Relaxed point defects in Ag2CdSnTe4 (I-42m)

Each is one defect in a periodic cell, named by the atoms that it adds and removes. Nearby atoms may have rearranged, and its site needn't be the most stable one. Unless it was free, the lattice is the bulk crystal's, which may come from another functional.

Cd in place of one Ag atom (Ag31Cd17Sn16Te64, charge +1), relaxed in r2SCAN+rVV10:
128
Lattice="12.8322 12.8322 0 -12.8322 12.8322 0 0 12.8322 12.9385" pbc="T T T"
Sn 3.206 9.64 0.004
Sn 9.626 9.63 0.003
Cd -0.005 12.836 0.005
Cd 6.405 12.829 0
Sn -3.208 16.045 0.003
Cd -6.407 19.246 0.004
Cd 0.002 19.241 0.004
Te 1.662 4.828 1.632
Te 11.174 14.416 1.62
Te 4.78 8.043 1.661
Te -1.637 8.063 1.666
Te -4.791 11.196 1.686
Te 1.626 11.206 1.675
Te 8.046 11.207 1.67
Te -8.037 14.457 1.673
Te -1.635 14.463 1.668
Te 4.773 14.459 1.659
Te -4.789 17.612 1.672
Te 1.621 17.609 1.675
Te 8.026 17.612 1.683
Te -1.641 20.866 1.665
Te 4.778 20.875 1.673
Te 1.62 24.006 1.676
Ag -3.217 6.432 3.199
Ag -0.005 9.647 3.233
Ag 6.417 9.63 3.228
Ag -9.609 12.812 3.195
Ag -3.197 12.836 3.231
Ag 3.211 12.84 3.233
Cd -12.831 16.039 3.235
Ag -6.403 16.04 3.239
Ag -0.003 16.041 3.236
Ag 6.39 16.041 3.232
Ag -3.201 19.238 3.234
Ag 3.207 19.241 3.229
Ag -0.006 22.43 3.237
Ag 6.41 22.458 3.246
Ag -9.597 19.273 3.271
Ag -3.211 25.654 3.266
Te 1.584 8.01 4.786
Te -1.573 11.258 4.806
Te 4.846 11.255 4.796
Te -4.827 14.401 4.791
Te 1.582 14.406 4.789
Te 7.98 14.405 4.789
Te -7.969 17.668 4.802
Te -1.568 17.664 4.801
Te 4.838 17.669 4.803
Te 11.218 17.696 4.849
Te -4.833 20.817 4.784
Te 1.586 20.811 4.794
Te 8.004 20.818 4.795
Te -1.572 24.064 4.798
Te 4.838 24.087 4.807
Te 1.626 27.2 4.836
Cd -3.208 9.63 6.465
Sn -6.413 12.843 6.463
Sn 0.003 12.845 6.467
Sn 6.41 12.834 6.474
Cd -3.206 16.04 6.463
Cd 3.201 16.035 6.463
Cd -9.579 16.075 6.499
Sn -12.788 19.281 6.491
Sn -6.409 19.267 6.475
Sn -0.006 19.256 6.467
Sn 6.408 19.259 6.463
Cd -3.222 22.439 6.475
Cd 3.204 22.446 6.465
Cd -9.612 22.469 6.477
Sn -0.049 25.652 6.493
Cd -3.26 28.832 6.501
Te 1.564 11.248 8.134
Te -1.588 14.403 8.137
Te 4.834 14.411 8.14
Te -4.845 17.663 8.132
Te 1.575 17.672 8.127
Te 7.982 17.681 8.139
Te -8.005 20.819 8.147
Te -1.577 20.827 8.144
Te 4.833 20.825 8.142
Te 11.242 20.809 8.139
Te -4.841 24.086 8.137
Te 1.573 24.095 8.128
Te 7.981 24.081 8.13
Te 4.832 27.226 8.149
Te 1.572 30.486 8.149
Te -1.591 27.25 8.163
Ag -3.216 12.829 9.69
Ag 3.207 12.826 9.691
Ag -6.407 16.031 9.7
Ag 0.007 16.039 9.675
Ag 6.414 16.051 9.706
Ag -3.212 19.252 9.691
Ag 3.206 19.253 9.695
Ag 9.618 19.251 9.715
Ag -6.408 22.453 9.703
Ag 0.015 22.457 9.703
Ag 6.422 22.454 9.7
Ag -3.217 25.663 9.722
Ag 3.206 25.661 9.716
Ag 0.002 28.871 9.73
Ag 3.21 32.076 9.716
Ag 0.001 35.278 9.696
Te -1.612 17.613 11.244
Te 11.198 24.022 11.249
Te 1.629 14.456 11.254
Te 4.779 17.62 11.268
Te -4.776 20.868 11.272
Te 1.649 20.876 11.27
Te 8.051 20.88 11.274
Te -8.041 24.03 11.26
Te -1.619 24.026 11.264
Te 4.794 24.021 11.26
Te -4.786 27.298 11.275
Te 1.639 27.288 11.279
Te 8.064 27.287 11.275
Te -1.63 30.447 11.27
Te 4.799 30.436 11.261
Te 1.635 33.705 11.274
Sn -3.229 16.091 12.915
Cd -6.429 19.255 12.934
Cd -0.041 19.29 12.908
Sn -9.615 22.457 12.933
Sn -3.218 22.475 12.932
Cd -12.793 25.61 12.9
Cd -6.404 25.648 12.935
Sn -9.601 28.836 12.916
Sn 3.206 28.887 12.937

Ag in place of one Cd atom (Ag33Cd15Sn16Te64, charge -1), relaxed in r2SCAN+rVV10:
128
Lattice="12.8322 12.8322 0 -12.8322 12.8322 0 0 12.8322 12.9385" pbc="T T T"
Cd -0.003 6.385 0
Cd 6.414 6.414 0
Sn -3.209 9.631 0.005
Cd -6.445 12.827 0.002
Cd -0.003 12.83 0.003
Cd 6.438 12.829 0.005
Ag 12.824 12.83 0.006
Sn 9.65 16.025 0.049
Sn 3.208 16.053 0.009
Cd 6.418 19.245 0.005
Cd -0.005 19.271 0.002
Sn 3.184 22.486 0.051
Te 11.241 14.427 1.633
Te 1.583 24.063 1.641
Te 1.637 4.769 1.667
Te -1.631 8.04 1.665
Te 4.778 8.047 1.669
Te -4.795 11.199 1.675
Te 1.624 11.195 1.679
Te 8.056 11.19 1.667
Te -8.069 14.464 1.661
Te -1.64 14.462 1.67
Te 4.782 14.458 1.67
Te -4.794 17.609 1.678
Te 1.618 17.619 1.678
Te 8.038 17.622 1.672
Te -1.65 20.892 1.655
Te 4.79 20.865 1.666
Ag -3.201 6.413 3.237
Ag 6.423 9.63 3.228
Ag -3.208 12.831 3.245
Ag 3.217 12.828 3.247
Ag 9.655 12.851 3.201
Ag -6.431 16.031 3.225
Ag 6.426 16.04 3.241
Ag 12.813 16.029 3.21
Ag -9.622 19.239 3.226
Ag -3.199 19.254 3.222
Ag 3.215 19.251 3.24
Ag 0.015 22.471 3.211
Ag 6.41 22.456 3.242
Ag 3.191 25.631 3.206
Ag -0.003 9.62 3.251
Ag -0.006 16.045 3.251
Te 1.59 7.982 4.801
Te 4.855 11.247 4.813
Te -1.569 11.253 4.817
Te -4.837 14.41 4.801
Te 1.584 14.404 4.806
Te 8.017 14.392 4.782
Te -7.985 17.666 4.803
Te -1.577 17.676 4.813
Te 4.847 17.662 4.812
Te 11.271 17.66 4.794
Te -4.832 20.817 4.792
Te 1.575 20.828 4.787
Te 8.005 20.823 4.802
Te -1.571 24.08 4.793
Te 4.84 24.089 4.801
Te 1.585 27.233 4.777
Sn -0.013 6.429 6.47
Cd 3.2 9.632 6.48
Sn -6.418 12.836 6.47
Sn 0.001 12.844 6.49
Sn 6.416 12.86 6.473
Cd -3.203 16.033 6.481
Cd 3.21 16.039 6.488
Cd 9.623 16.041 6.455
Sn -6.418 19.258 6.471
Sn 0.012 19.257 6.474
Sn 6.416 19.258 6.471
Cd -3.205 22.46 6.466
Cd 3.205 22.454 6.462
Cd 9.623 22.455 6.485
Sn -0.003 25.676 6.456
Cd 3.197 28.865 6.459
Te -4.847 17.669 8.138
Te 7.992 17.667 8.13
Te -8 20.821 8.149
Te -1.591 20.813 8.141
Te 4.829 20.824 8.141
Te -4.854 24.079 8.131
Te 1.568 24.086 8.128
Te 7.99 24.094 8.141
Te -1.587 27.238 8.137
Te 4.835 27.245 8.139
Te 1.574 30.507 8.128
Te 1.57 11.253 8.154
Te -1.584 14.41 8.162
Te 4.819 14.396 8.163
Te 1.563 17.659 8.15
Te 11.26 20.836 8.157
Ag 3.183 12.857 9.747
Ag -6.404 16.036 9.713
Ag 0.036 16.018 9.738
Ag -3.205 19.235 9.719
Ag 3.209 19.242 9.709
Ag 9.623 19.258 9.702
Ag 0.003 22.447 9.696
Ag -6.419 22.458 9.718
Ag 6.427 22.457 9.702
Ag 12.814 22.484 9.743
Ag -3.218 25.662 9.699
Ag 3.207 25.668 9.699
Ag 9.629 25.653 9.73
Ag -6.411 28.871 9.701
Ag 0.005 28.877 9.694
Ag 3.198 32.089 9.716
Te 1.597 14.42 11.323
Te -1.633 17.593 11.273
Te 4.801 17.615 11.27
Te -4.775 20.875 11.273
Te 1.633 20.868 11.276
Te 8.044 20.867 11.278
Te -8.058 24.015 11.275
Te -1.626 24.025 11.262
Te 4.794 24.031 11.265
Te 11.234 24.076 11.296
Te -4.784 27.286 11.278
Te 1.637 27.295 11.276
Te 8.064 27.303 11.288
Te -1.625 30.447 11.264
Te 4.79 30.443 11.263
Te 1.644 33.722 11.285
Sn 3.188 16.027 12.899
Sn 3.207 22.463 12.936
Sn 9.645 22.493 12.891
Sn -3.212 28.882 12.936

One Ag vacancy (Ag31Cd16Sn16Te64, charge -1), relaxed in r2SCAN+rVV10:
127
Lattice="12.8322 12.8322 0 -12.8322 12.8322 0 0 12.8322 12.9385" pbc="T T T"
Cd 6.407 6.42 0.005
Sn -3.194 9.611 0.023
Sn 3.198 9.619 0.002
Sn 9.629 9.652 0.002
Cd -6.426 12.837 0.014
Cd 6.422 12.829 0.012
Sn 3.204 16.046 0.001
Sn 9.632 16.027 0.039
Sn -3.211 16.055 -0.001
Cd 6.412 19.248 0.013
Sn 3.183 22.496 0.019
Sn 3.175 3.256 0.055
Cd 0.055 6.309 0.116
Cd 12.77 12.937 0.106
Te -1.656 7.994 1.695
Te 4.744 8.018 1.684
Te -4.793 11.188 1.677
Te 1.613 11.187 1.676
Te 8.067 11.219 1.697
Te -8.071 14.446 1.67
Te -1.642 14.459 1.667
Te 4.777 14.463 1.674
Te -4.797 17.612 1.68
Te 1.623 17.618 1.676
Te 8.044 17.635 1.682
Te -1.633 20.888 1.665
Te 4.768 20.892 1.667
Te 1.635 24.085 1.705
Te 1.459 4.525 1.828
Te 11.318 14.703 1.788
Ag 3.09 6.319 3.105
Ag 9.745 12.911 3.125
Ag -0.009 9.592 3.238
Ag 6.406 9.622 3.214
Ag -3.212 12.828 3.24
Ag 3.208 12.822 3.233
Ag -6.445 16.043 3.239
Ag -0.006 16.043 3.239
Ag 6.435 16.035 3.245
Ag 3.219 19.25 3.241
Ag -3.204 19.257 3.231
Ag 0.002 22.484 3.233
Ag 6.404 22.463 3.26
Ag 9.705 19.135 3.357
Ag 3.124 25.794 3.362
Te 11.51 17.518 4.653
Te 1.337 27.383 4.68
Te 1.599 7.965 4.788
Te -1.569 11.245 4.803
Te 4.851 11.252 4.807
Te -4.84 14.41 4.799
Te 1.582 14.403 4.797
Te 8.043 14.388 4.77
Te -8.037 17.679 4.776
Te -1.573 17.673 4.809
Te 4.852 17.663 4.813
Te -4.846 20.817 4.794
Te 1.579 20.826 4.793
Te 8.014 20.796 4.78
Te -1.584 24.096 4.808
Te 4.819 24.118 4.792
Cd 9.726 16.098 6.361
Sn 12.792 19.23 6.419
Sn 0.03 25.693 6.44
Cd 3.104 28.817 6.37
Cd 3.194 9.612 6.456
Sn -0.009 12.844 6.473
Sn -6.434 12.853 6.473
Sn 6.432 12.861 6.455
Cd -3.214 16.041 6.478
Cd 3.206 16.041 6.48
Sn -6.444 19.239 6.452
Sn 0.004 19.26 6.476
Sn 6.428 19.254 6.476
Cd -3.21 22.459 6.461
Cd 3.211 22.463 6.47
Cd 9.614 22.45 6.47
Te 1.572 11.256 8.133
Te 4.833 14.403 8.147
Te 8.026 17.639 8.091
Te -4.857 17.671 8.134
Te 1.563 17.664 8.149
Te -8.002 20.821 8.14
Te -1.593 20.819 8.146
Te 4.833 20.816 8.145
Te 11.252 20.822 8.133
Te -4.855 24.082 8.132
Te 1.565 24.078 8.137
Te 7.979 24.095 8.134
Te -1.593 27.227 8.118
Te 4.786 27.267 8.105
Te 1.565 30.514 8.109
Te -1.582 14.413 8.156
Ag -0.007 9.641 9.715
Ag 3.198 12.84 9.72
Ag 0.003 16.04 9.745
Ag 6.434 16.046 9.693
Ag -3.214 19.24 9.719
Ag 3.201 19.249 9.724
Ag 9.618 19.243 9.695
Ag 0.01 22.436 9.721
Ag -6.419 22.452 9.704
Ag 6.418 22.458 9.708
Ag -3.208 25.66 9.696
Ag 3.204 25.669 9.698
Ag 9.623 25.665 9.722
Ag 0.004 28.869 9.668
Ag 6.4 28.864 9.693
Ag 3.189 32.08 9.694
Te 1.647 14.461 11.307
Te -1.639 17.617 11.294
Te 4.79 17.603 11.28
Te 1.606 20.83 11.324
Te -4.783 20.88 11.28
Te 8.062 20.881 11.281
Te -8.042 24.026 11.268
Te -1.631 24.019 11.268
Te 4.784 24.027 11.276
Te 11.234 24.071 11.309
Te -4.777 27.286 11.277
Te 1.629 27.295 11.27
Te 8.043 27.295 11.282
Te -1.62 30.438 11.255
Te 4.782 30.451 11.265
Te 1.636 33.717 11.277
Cd -0.004 25.658 12.936
Cd -0.005 32.084 12.934
